Relaxed structures from a DFT study of Si on Hf's site next to a vacancy of O in HfZrO4 (Pc)

They can include metastable forms and reference structures, such as a clean host or a free molecule. Learned potentials proposed many of the starting structures, and made any amorphous part.

A periodic cell (Hf23O95SiZr24, charge +2), relaxed in HSE06:
143
Lattice="-5.2703 -10.0914 5.0721 -5.2277 5.0457 -10.1443 5.2845 -5.0457 -10.1443" pbc="T T T"
Zr -0.091 -1.2 -17.755
O -1.552 -5.036 -16.628
O -1.332 0.075 -16.448
O -0.644 -2.417 -15.886
Hf -2.444 -6.21 -15.243
Hf -2.414 -1.216 -15.174
Si 0.063 -3.675 -15.061
O -0.954 -4.721 -14.193
O -3.735 -5.183 -13.939
O -3.755 -0.195 -13.919
O -1.116 0.147 -13.925
O 0.841 -2.847 -13.821
O -4.475 -7.884 -13.425
O -1.848 -7.16 -13.431
O -4.516 -2.838 -13.424
O -1.841 -2.188 -13.391
Zr -2.714 -8.859 -12.685
Zr -5.391 -6.232 -12.669
Zr -0.058 -6.196 -12.724
Zr 2.532 -3.902 -12.682
Zr -2.772 -3.824 -12.657
Zr -0.09 -1.191 -12.656
Zr -2.731 1.182 -12.654
O -1.38 -4.867 -11.506
O -1.339 -9.88 -11.386
O -4.028 -5.239 -11.398
O 1.237 -5.197 -11.355
O 3.867 -4.874 -11.389
O -1.379 0.156 -11.395
O -3.951 -10.438 -11.33
O -4.02 -0.193 -11.334
O 1.844 -2.767 -11.037
O -3.312 -7.948 -10.879
O -5.963 -7.292 -10.899
O -0.686 -7.219 -10.903
O -3.352 -2.852 -10.884
O -6.006 -2.229 -10.908
O -0.728 -2.215 -10.912
O -3.317 2.191 -10.872
Hf 0.23 -8.863 -10.153
Hf -2.419 -6.218 -10.178
Hf -5.043 -8.933 -10.119
Hf 2.831 -6.219 -10.116
Hf -5.08 -3.876 -10.13
Hf 0.199 -3.858 -10.132
Hf -2.437 -1.193 -10.131
Hf -5.059 1.191 -10.119
Hf -2.349 -11.096 -10.018
O -1.16 -9.897 -8.872
O -3.802 -5.223 -8.885
O 1.472 -5.201 -8.854
O -6.439 -4.883 -8.87
O -1.183 -4.871 -8.927
O 4.102 -4.872 -8.857
O -6.42 0.177 -8.913
O -1.204 0.185 -8.859
O -3.779 -10.223 -8.798
O -3.799 -0.22 -8.723
O -1.881 -12.286 -8.372
O -4.541 -7.887 -8.358
O 0.722 -7.874 -8.369
O -1.909 -7.213 -8.372
O -4.549 -2.857 -8.367
O 0.76 -2.847 -8.37
O -7.127 -2.2 -8.38
O -1.868 -2.211 -8.384
O -7.149 -7.24 -8.345
O 3.385 -7.23 -8.328
O -4.468 2.215 -8.348
Zr -0.13 -11.289 -7.56
Zr 2.472 -8.902 -7.599
Zr -5.391 -6.218 -7.594
Zr -0.144 -6.208 -7.613
Zr -8.025 -3.868 -7.612
Zr 2.514 -3.875 -7.57
Zr -2.792 -3.847 -7.629
Zr -5.479 -1.184 -7.577
Zr -0.148 -1.209 -7.581
Zr -2.732 1.171 -7.639
Zr -2.776 -8.832 -7.537
O -4.065 -10.237 -6.298
O 1.14 -10.247 -6.305
O -1.448 -9.922 -6.322
O -9.277 -5.218 -6.313
O -4.023 -5.173 -6.327
O 1.232 -5.241 -6.312
O -6.661 -4.843 -6.323
O -1.407 -4.837 -6.347
O -1.515 0.103 -6.323
O -4.16 0.663 -6.005
O -3.408 -2.695 -5.892
O -0.748 -12.309 -5.805
O -3.38 -7.855 -5.792
O 1.912 -7.897 -5.794
O -0.743 -7.251 -5.847
O -5.98 -7.225 -5.804
O 1.926 -2.867 -5.805
O -8.622 -2.821 -5.845
O -5.965 -2.183 -5.798
O -0.69 -2.215 -5.785
Hf 0.184 -13.955 -5.054
Hf -2.473 -11.265 -5.066
Hf 0.157 -8.897 -5.053
Hf -7.711 -6.211 -5.073
Hf -2.435 -6.199 -5.071
Hf -5.077 -3.856 -5.069
Hf 0.2 -3.887 -5.056
Hf -5.097 -8.899 -5.049
Hf -2.406 -1.219 -4.956
O -3.825 -10.256 -3.783
O -1.184 -9.927 -3.795
O -9.065 -5.196 -3.772
O -3.826 -5.234 -3.808
O -6.447 -4.862 -3.795
O -1.179 -4.895 -3.81
O -1.15 0.159 -3.777
O -3.705 -0.324 -3.642
O -1.91 -12.305 -3.301
O -4.577 -7.907 -3.251
O -7.189 -7.235 -3.298
O -1.923 -7.242 -3.291
O -4.525 -2.884 -3.277
O 0.743 -2.88 -3.262
O -1.836 -2.259 -3.267
Zr -2.8 -8.896 -2.514
Zr -5.434 -6.229 -2.533
Zr -0.161 -6.233 -2.506
Zr -2.783 -3.897 -2.528
Zr -0.113 -1.212 -2.504
O -4.058 -5.243 -1.253
O -1.417 -4.867 -1.265
O -4.092 -10.261 -1.238
O -1.449 -9.936 -1.25
O -6.305 -7.384 -0.812
O -3.455 -7.853 -0.745
O -3.334 -2.846 -0.741
O -0.708 -2.19 -0.702
Hf -2.465 -11.285 0.018
Hf -5.116 -8.912 0.01
Hf -2.468 -6.208 0
O -3.831 -10.272 1.277
O -3.832 -5.218 1.279
O -4.555 -7.893 1.764

A periodic cell (Hf23O95SiZr24), relaxed in HSE06:
143
Lattice="-5.2703 -10.0914 5.0721 -5.2277 5.0457 -10.1443 5.2845 -5.0457 -10.1443" pbc="T T T"
Zr -0.01 -1.15 -17.83
O -1.519 -5.022 -16.6
O -1.359 -0.021 -16.468
Hf -2.423 -6.223 -15.245
Hf -2.529 -1.14 -15.207
Si -0.573 -3.203 -14.55
O -1.176 -4.705 -14.012
O -3.805 -5.237 -13.937
O -3.796 -0.187 -13.938
O -1.18 0.139 -13.933
O -1.785 -2.312 -13.515
O -4.493 -7.903 -13.434
O -1.876 -7.134 -13.393
O 0.628 -2.86 -13.416
O -4.473 -2.837 -13.434
Zr -2.726 -8.854 -12.667
Zr -5.387 -6.25 -12.676
Zr -0.07 -6.198 -12.709
Zr 2.482 -3.914 -12.703
Zr -2.764 1.21 -12.671
Zr -2.841 -3.925 -12.61
Zr -0.088 -1.068 -12.562
O -4.044 -10.227 -11.403
O -1.398 -9.901 -11.402
O -4.029 -5.231 -11.382
O -1.38 -4.857 -11.427
O 3.843 -4.862 -11.401
O -4.005 -0.188 -11.423
O -1.391 0.193 -11.396
O 1.228 -5.215 -11.35
O -3.327 -7.883 -10.858
O -5.984 -7.319 -10.921
O -0.683 -7.233 -10.872
O -3.334 -2.846 -10.867
O 1.894 -2.808 -10.925
O -5.954 -2.208 -10.899
O -0.712 -2.174 -10.874
O -3.324 2.207 -10.911
Hf -5.056 1.161 -10.161
Hf -2.442 -11.292 -10.15
Hf -5.053 -8.926 -10.113
Hf 0.198 -8.916 -10.144
Hf -2.4 -6.216 -10.138
Hf 2.835 -6.235 -10.11
Hf -5.067 -3.845 -10.086
Hf 0.204 -3.844 -10.126
Hf -2.444 -1.152 -10.102
O -1.176 -9.888 -8.855
O -3.79 -5.217 -8.869
O -6.428 -4.895 -8.877
O -1.159 -4.867 -8.886
O 4.119 -4.855 -8.873
O -3.832 -0.144 -8.913
O -6.439 0.195 -8.908
O -1.165 0.153 -8.878
O -3.811 -10.279 -8.844
O 1.483 -5.207 -8.845
O -1.949 -12.291 -8.355
O 0.733 -7.895 -8.356
O -7.141 -7.242 -8.359
O -7.143 -2.222 -8.384
O -4.526 2.21 -8.407
O -4.53 -7.919 -8.341
O -1.904 -7.213 -8.339
O 3.402 -7.209 -8.261
O -4.535 -2.858 -8.306
O 0.757 -2.858 -8.334
O -1.894 -2.191 -8.345
Zr -0.162 -11.279 -7.613
Zr -2.748 -8.889 -7.593
Zr 2.496 -8.934 -7.625
Zr -5.38 -6.224 -7.597
Zr -0.134 -6.228 -7.613
Zr -8.016 -3.859 -7.613
Zr 2.507 -3.87 -7.576
Zr -2.774 -3.844 -7.575
Zr -0.137 -1.164 -7.596
Zr -5.375 -1.115 -7.525
Zr -2.828 1.194 -7.514
O -3.85 -0.35 -6.416
O 1.156 -10.251 -6.329
O -4.033 -10.221 -6.285
O -1.433 -9.916 -6.315
O -9.294 -5.218 -6.325
O -4.024 -5.242 -6.329
O 1.21 -5.223 -6.316
O -6.652 -4.869 -6.333
O -1.391 -4.87 -6.339
O -1.331 0.235 -6.316
O -3.33 2.341 -5.964
O -0.724 -12.285 -5.8
O -3.333 -7.883 -5.79
O 1.967 -7.901 -5.797
O -5.958 -7.234 -5.812
O -0.696 -7.246 -5.817
O 1.935 -2.895 -5.78
O -8.594 -2.84 -5.816
O -5.952 -2.203 -5.75
O -0.712 -2.182 -5.814
O -3.298 -2.922 -5.723
Hf 0.189 -13.946 -5.095
Hf -2.448 -11.275 -5.058
Hf 0.172 -8.92 -5.067
Hf -7.683 -6.23 -5.063
Hf -2.44 -6.212 -5.07
Hf -5.06 -3.875 -5.056
Hf 0.147 -3.84 -5.071
Hf -2.479 -1.133 -5.078
Hf -5.075 -8.867 -5.001
O -3.8 -10.262 -3.784
O -1.176 -9.919 -3.792
O -9.06 -5.214 -3.796
O -3.824 -5.25 -3.797
O -1.19 -4.877 -3.812
O -6.463 -4.836 -3.794
O -1.193 0.175 -3.799
O -3.775 -0.285 -3.692
O -1.91 -12.292 -3.28
O -7.121 -7.247 -3.322
O -1.898 -7.245 -3.286
O 0.712 -2.867 -3.278
O -4.526 -7.911 -3.231
O -4.567 -2.9 -3.217
O -1.889 -2.214 -3.249
Zr -2.76 -8.911 -2.506
Zr -5.425 -6.22 -2.517
Zr -0.17 -6.227 -2.526
Zr -2.785 -3.862 -2.531
Zr -0.168 -1.187 -2.523
O -4.037 -5.224 -1.253
O -1.405 -4.871 -1.275
O -4.012 -10.301 -1.247
O -1.4 -9.939 -1.246
O -3.337 -7.916 -0.716
O -5.941 -7.202 -0.69
O -3.33 -2.859 -0.697
O -0.718 -2.172 -0.701
Hf -2.461 -11.273 0.006
Hf -5.079 -8.917 0.003
Hf -2.451 -6.225 0.015
O -3.828 -10.278 1.271
O -3.845 -5.247 1.27
O -4.578 -7.923 1.825

A periodic cell (Hf23O95SiZr24, charge -1, net moment 1 μB), relaxed in HSE06:
143
Lattice="-5.2703 -10.0914 5.0721 -5.2277 5.0457 -10.1443 5.2845 -5.0457 -10.1443" pbc="T T T"
Zr -0.094 -1.155 -17.755
O -1.435 0.134 -16.483
O -1.387 -4.872 -16.449
O -0.581 -2.191 -15.91
Hf -2.433 -6.24 -15.188
Hf -2.428 -1.176 -15.206
Hf 0.175 -3.878 -15.121
O -3.813 -0.193 -13.952
O -1.231 0.211 -13.961
O -3.787 -5.203 -13.947
O -1.174 -4.875 -13.929
O -4.509 -7.864 -13.484
O -1.896 -7.236 -13.391
O -4.524 -2.862 -13.403
O -1.881 -2.177 -13.413
O 0.707 -2.911 -13.344
Zr -5.373 -6.242 -12.671
Zr -2.756 -3.856 -12.668
Zr 2.474 -3.918 -12.684
Zr -0.103 -1.133 -12.705
Zr -2.754 1.181 -12.683
Zr -2.749 -8.963 -12.6
Zr -0.145 -6.274 -12.641
O -4.161 -10.094 -11.537
O -1.197 -9.742 -11.516
O -4.02 -5.217 -11.4
O 1.248 -5.237 -11.4
O 3.864 -4.895 -11.412
O -1.389 -4.847 -11.396
O -4 -0.183 -11.404
O -1.36 0.195 -11.419
O -3.309 -7.869 -10.853
O -5.963 -7.249 -10.884
O 1.938 -2.864 -10.877
O -3.326 -2.847 -10.868
O -5.958 -2.191 -10.872
O -0.659 -7.174 -10.789
O -0.685 -2.178 -10.845
O -3.311 2.177 -10.844
Hf 0.201 -3.869 -10.152
Hf -2.405 -1.183 -10.171
Si -2.373 -12.125 -10.071
Hf 0.168 -8.952 -10.142
Hf -5.04 -8.944 -10.125
Hf -2.426 -6.214 -10.114
Hf 2.818 -6.235 -10.13
Hf -5.062 -3.867 -10.139
Hf -5.043 1.174 -10.123
O -3.805 -5.185 -8.873
O 1.452 -5.22 -8.878
O -6.435 -4.864 -8.885
O 4.076 -4.85 -8.886
O -1.179 -4.834 -8.863
O -3.791 -0.198 -8.883
O -6.415 0.178 -8.857
O -1.181 0.192 -8.893
O -3.94 -10.234 -8.824
O -1.122 -9.822 -8.79
O -1.919 -12.297 -8.425
O -4.514 -7.85 -8.352
O 0.754 -7.884 -8.313
O -7.173 -7.208 -8.322
O -1.922 -7.197 -8.306
O 3.365 -7.232 -8.337
O 0.719 -2.866 -8.338
O -4.544 -2.845 -8.331
O -7.147 -2.168 -8.323
O -1.91 -2.153 -8.335
O -4.488 2.162 -8.275
Zr -2.767 -8.976 -7.674
Zr -2.709 1.134 -7.686
Zr -0.149 -11.227 -7.629
Zr 2.487 -8.901 -7.594
Zr -5.385 -6.219 -7.603
Zr -0.154 -6.238 -7.61
Zr -8.028 -3.853 -7.616
Zr 2.489 -3.874 -7.598
Zr -2.767 -3.843 -7.602
Zr -5.39 -1.165 -7.567
Zr -0.128 -1.193 -7.613
O -9.277 -5.228 -6.351
O -4.007 -10.283 -6.307
O 1.212 -10.272 -6.331
O -1.41 -9.916 -6.309
O -4.024 -5.207 -6.326
O 1.201 -5.229 -6.33
O -6.655 -4.837 -6.348
O -1.416 -4.845 -6.316
O -4.004 -0.023 -6.324
O -1.381 0.183 -6.348
O -0.735 -12.302 -5.853
O -3.331 -7.901 -5.79
O 1.943 -7.912 -5.778
O -5.956 -7.222 -5.795
O -0.697 -7.222 -5.773
O -8.589 -2.851 -5.826
O 1.91 -2.867 -5.783
O -3.359 -2.798 -5.816
O -5.95 -2.165 -5.77
O -0.711 -2.186 -5.797
Hf 0.187 -13.95 -5.078
Hf -2.444 -11.277 -5.068
Hf -5.036 -8.887 -5.069
Hf 0.175 -8.918 -5.066
Hf -7.697 -6.205 -5.086
Hf -2.448 -6.23 -5.072
Hf -5.075 -3.869 -5.065
Hf 0.171 -3.879 -5.071
Hf -2.435 -1.158 -5.062
O -6.454 -4.902 -3.86
O -3.823 -10.267 -3.795
O -1.187 -9.918 -3.797
O -9.074 -5.235 -3.841
O -3.834 -5.231 -3.8
O -1.203 -4.868 -3.793
O -3.861 -0.262 -3.78
O -1.186 0.152 -3.804
O -1.928 -12.273 -3.263
O -1.925 -7.222 -3.259
O -4.557 -2.9 -3.251
O 0.702 -2.881 -3.254
O -1.922 -2.195 -3.272
O -4.56 -7.911 -3.232
O -7.179 -7.221 -3.248
Zr -2.785 -8.904 -2.529
Zr -5.45 -6.169 -2.513
Zr -0.156 -6.225 -2.531
Zr -2.786 -3.877 -2.518
Zr -0.155 -1.202 -2.515
O -4.021 -10.304 -1.261
O -1.414 -9.9 -1.254
O -3.99 -5.295 -1.24
O -1.388 -4.851 -1.241
O -3.366 -7.913 -0.704
O -6.104 -7.302 -0.656
O -3.347 -2.868 -0.732
O -0.706 -2.195 -0.701
Hf -2.438 -11.285 -0.004
Hf -5.037 -8.969 0.017
Hf -2.445 -6.218 0.01
O -3.837 -10.283 1.261
O -3.818 -5.219 1.273
O -4.563 -7.904 1.782

A periodic cell (Hf23O95SiZr24, charge +2), relaxed in DD-r2SCAN (20.5% exact exchange):
143
Lattice="-5.2573 -10.0683 5.0593 -5.2122 5.0342 -10.1186 5.2723 -5.0342 -10.1186" pbc="T T T"
Zr -0.085 -1.197 -17.708
O -1.542 -5.022 -16.57
O -1.316 0.077 -16.399
O -0.638 -2.421 -15.847
Hf -2.436 -6.197 -15.194
Hf -2.402 -1.211 -15.132
Si 0.06 -3.678 -15.027
O -0.957 -4.703 -14.146
O -3.731 -5.18 -13.898
O -3.744 -0.203 -13.881
O -1.112 0.15 -13.886
O 0.851 -2.848 -13.802
O -4.466 -7.877 -13.377
O -1.849 -7.135 -13.377
O -4.503 -2.841 -13.375
O -1.83 -2.179 -13.349
Zr -0.054 -6.187 -12.684
Zr -2.704 -8.844 -12.645
Zr -5.37 -6.215 -12.633
Zr 2.529 -3.894 -12.649
Zr -2.755 -3.82 -12.623
Zr -0.079 -1.191 -12.618
Zr -2.716 1.177 -12.617
O -1.363 -4.854 -11.466
O -4.004 -5.23 -11.362
O 3.867 -4.86 -11.357
O -1.362 0.157 -11.36
O -3.93 -10.416 -11.299
O -1.325 -9.862 -11.35
O 1.245 -5.188 -11.322
O -3.996 -0.196 -11.299
O 1.838 -2.758 -11.006
O -5.942 -7.273 -10.857
O -0.678 -7.202 -10.856
O -5.984 -2.223 -10.866
O -0.719 -2.21 -10.872
O -3.296 -7.934 -10.833
O -3.334 -2.848 -10.844
O -3.3 2.184 -10.831
Hf -5.027 -8.913 -10.088
Hf 0.234 -8.847 -10.119
Hf -2.411 -6.202 -10.146
Hf 2.827 -6.202 -10.088
Hf -5.061 -3.866 -10.099
Hf 0.201 -3.854 -10.103
Hf -2.426 -1.188 -10.1
Hf -5.039 1.185 -10.086
Hf -2.343 -11.074 -9.986
O -3.795 -5.216 -8.858
O -1.183 -4.853 -8.9
O -6.396 0.185 -8.875
O -3.771 -10.205 -8.774
O -1.159 -9.869 -8.845
O 1.466 -5.197 -8.83
O -6.424 -4.864 -8.846
O 4.087 -4.852 -8.832
O -1.199 0.192 -8.834
O -3.781 -0.22 -8.698
O -1.861 -2.199 -8.352
O -1.875 -12.249 -8.336
O -4.531 -7.877 -8.323
O 0.716 -7.867 -8.331
O -7.132 -7.214 -8.312
O -1.907 -7.185 -8.336
O 3.372 -7.203 -8.297
O -4.538 -2.852 -8.334
O 0.758 -2.851 -8.339
O -7.104 -2.183 -8.338
O -4.453 2.203 -8.314
Zr 2.473 -8.881 -7.571
Zr -5.371 -6.201 -7.571
Zr -0.138 -6.192 -7.589
Zr -7.997 -3.856 -7.591
Zr -2.779 -3.839 -7.607
Zr -0.14 -1.207 -7.558
Zr -2.711 1.174 -7.615
Zr -0.123 -11.261 -7.533
Zr -2.763 -8.813 -7.514
Zr 2.513 -3.867 -7.546
Zr -5.44 -1.166 -7.531
O -4.043 -10.213 -6.277
O 1.145 -10.225 -6.279
O -1.435 -9.897 -6.299
O -9.242 -5.208 -6.294
O -4 -5.164 -6.305
O 1.241 -5.232 -6.289
O -6.631 -4.826 -6.302
O -1.391 -4.821 -6.324
O -1.504 0.101 -6.301
O -4.168 0.624 -5.994
O -3.399 -2.686 -5.871
O -0.742 -12.279 -5.773
O 1.911 -7.881 -5.761
O -3.363 -7.84 -5.761
O -5.957 -7.205 -5.776
O -0.735 -7.23 -5.816
O 1.926 -2.862 -5.775
O -8.596 -2.816 -5.817
O -5.945 -2.174 -5.755
O -0.684 -2.209 -5.754
Hf -7.687 -6.193 -5.059
Hf -2.425 -6.182 -5.053
Hf -5.061 -3.85 -5.05
Hf 0.186 -13.926 -5.038
Hf -2.465 -11.237 -5.049
Hf -5.079 -8.88 -5.033
Hf 0.158 -8.877 -5.035
Hf 0.202 -3.88 -5.037
Hf -2.4 -1.213 -4.94
O -3.818 -10.24 -3.771
O -1.186 -9.896 -3.782
O -9.044 -5.192 -3.762
O -3.819 -5.229 -3.794
O -1.179 -4.876 -3.795
O -6.434 -4.842 -3.782
O -1.151 0.166 -3.766
O -3.699 -0.33 -3.633
O -1.909 -12.267 -3.28
O -7.168 -7.208 -3.286
O -1.919 -7.215 -3.27
O -4.516 -2.889 -3.253
O -4.566 -7.898 -3.23
O 0.738 -2.885 -3.24
O -1.835 -2.245 -3.246
Zr -2.786 -8.876 -2.503
Zr -5.413 -6.211 -2.523
Zr -0.155 -6.217 -2.495
Zr -2.77 -3.89 -2.512
Zr -0.108 -1.209 -2.493
O -4.071 -10.24 -1.229
O -1.435 -9.91 -1.241
O -4.038 -5.234 -1.24
O -1.402 -4.852 -1.249
O -6.301 -7.379 -0.804
O -3.442 -7.835 -0.726
O -3.321 -2.842 -0.723
O -0.7 -2.182 -0.683
Hf -2.457 -11.256 0.022
Hf -5.101 -8.896 0.014
Hf -2.453 -6.195 0.015
O -3.825 -10.254 1.274
O -3.822 -5.212 1.282
O -4.547 -7.882 1.768

A periodic cell (Hf23O95SiZr24), relaxed in DD-r2SCAN (20.5% exact exchange):
143
Lattice="-5.2573 -10.0683 5.0593 -5.2122 5.0342 -10.1186 5.2723 -5.0342 -10.1186" pbc="T T T"
Zr -0.01 -1.153 -17.781
O -1.511 -5.008 -16.556
O -1.346 -0.012 -16.422
Hf -2.417 -6.206 -15.206
Hf -2.518 -1.137 -15.17
Si -0.57 -3.194 -14.512
O -1.176 -4.687 -13.985
O -3.8 -5.228 -13.905
O -3.79 -0.195 -13.907
O -1.183 0.144 -13.897
O -1.778 -2.303 -13.479
O -4.488 -7.894 -13.391
O 0.624 -2.862 -13.379
O -4.467 -2.839 -13.392
O -1.88 -7.106 -13.349
Zr -0.069 -6.184 -12.68
Zr 2.477 -3.905 -12.675
Zr -2.718 -8.835 -12.635
Zr -5.372 -6.233 -12.645
Zr -2.832 -3.916 -12.579
Zr -2.754 1.205 -12.64
Zr -0.085 -1.065 -12.53
O -4.024 -10.207 -11.373
O -1.386 -9.875 -11.373
O -4.011 -5.223 -11.353
O -1.367 -4.841 -11.4
O 3.842 -4.846 -11.371
O -3.986 -0.191 -11.394
O -1.379 0.198 -11.364
O 1.234 -5.207 -11.324
O -5.966 -7.298 -10.883
O 1.889 -2.802 -10.89
O -5.935 -2.198 -10.861
O -3.312 2.199 -10.871
O -3.316 -7.869 -10.818
O -0.68 -7.212 -10.833
O -3.322 -2.843 -10.83
O -0.709 -2.167 -10.837
Hf -2.436 -11.263 -10.124
Hf -5.041 -8.909 -10.089
Hf 0.196 -8.898 -10.119
Hf -2.396 -6.2 -10.114
Hf 2.827 -6.217 -10.086
Hf -5.056 -3.839 -10.062
Hf 0.204 -3.839 -10.103
Hf -2.439 -1.147 -10.077
Hf -5.043 1.158 -10.136
O -6.418 -4.877 -8.856
O -1.165 -4.847 -8.867
O -3.831 -0.153 -8.892
O -6.431 0.203 -8.889
O -1.172 0.162 -8.856
O -3.808 -10.262 -8.825
O -1.181 -9.858 -8.836
O -3.788 -5.212 -8.85
O 1.471 -5.201 -8.828
O 4.099 -4.838 -8.849
O -7.13 -2.206 -8.355
O -4.521 2.193 -8.377
O -1.95 -12.251 -8.323
O -4.528 -7.913 -8.31
O 0.72 -7.887 -8.326
O -7.129 -7.215 -8.328
O -1.909 -7.184 -8.308
O -4.53 -2.862 -8.276
O 0.747 -2.861 -8.305
O -1.897 -2.176 -8.316
O 3.383 -7.182 -8.232
Zr -0.162 -11.252 -7.595
Zr -2.74 -8.869 -7.575
Zr 2.488 -8.914 -7.607
Zr -5.365 -6.208 -7.578
Zr -0.134 -6.211 -7.596
Zr -7.994 -3.851 -7.593
Zr 2.502 -3.863 -7.557
Zr -2.765 -3.837 -7.558
Zr -0.136 -1.16 -7.577
Zr -5.363 -1.112 -7.508
Zr -2.819 1.188 -7.497
O -3.836 -0.353 -6.399
O -4.015 -10.199 -6.269
O 1.158 -10.231 -6.311
O -1.423 -9.89 -6.299
O -9.261 -5.21 -6.308
O -4.006 -5.233 -6.313
O 1.214 -5.214 -6.302
O -6.627 -4.853 -6.317
O -1.38 -4.855 -6.323
O -1.322 0.236 -6.3
O -3.315 2.327 -5.934
O -0.72 -12.253 -5.772
O -3.324 -7.868 -5.762
O 1.959 -7.885 -5.773
O -5.94 -7.213 -5.785
O -0.694 -7.225 -5.792
O 1.933 -2.891 -5.752
O -8.57 -2.837 -5.79
O -0.706 -2.174 -5.787
O -3.286 -2.919 -5.695
O -5.935 -2.195 -5.723
Hf 0.186 -13.917 -5.081
Hf 0.169 -8.901 -5.056
Hf -7.665 -6.212 -5.051
Hf -2.435 -6.196 -5.059
Hf 0.147 -3.834 -5.059
Hf -2.472 -1.131 -5.064
Hf -2.443 -11.246 -5.046
Hf -5.064 -8.849 -4.989
Hf -5.048 -3.869 -5.045
O -3.8 -10.245 -3.777
O -1.181 -9.889 -3.785
O -9.044 -5.208 -3.79
O -3.823 -5.245 -3.79
O -1.195 -4.858 -3.805
O -6.454 -4.818 -3.788
O -1.196 0.181 -3.792
O -3.773 -0.287 -3.691
O -1.914 -12.253 -3.263
O -7.113 -7.22 -3.303
O -1.902 -7.217 -3.269
O 0.701 -2.872 -3.259
O -4.524 -7.904 -3.213
O -4.564 -2.904 -3.199
O -1.892 -2.198 -3.229
Zr -2.754 -8.892 -2.501
Zr -5.411 -6.205 -2.511
Zr -0.169 -6.21 -2.521
Zr -2.778 -3.855 -2.526
Zr -0.166 -1.182 -2.517
O -1.395 -4.855 -1.272
O -3.995 -10.28 -1.244
O -1.389 -9.911 -1.242
O -4.019 -5.216 -1.249
O -3.326 -7.902 -0.701
O -5.922 -7.181 -0.675
O -3.32 -2.856 -0.682
O -0.714 -2.162 -0.686
Hf -2.456 -11.245 0.006
Hf -5.067 -8.898 0.004
Hf -2.447 -6.208 0.014
O -3.827 -10.262 1.266
O -3.845 -5.242 1.264
O -4.574 -7.916 1.831
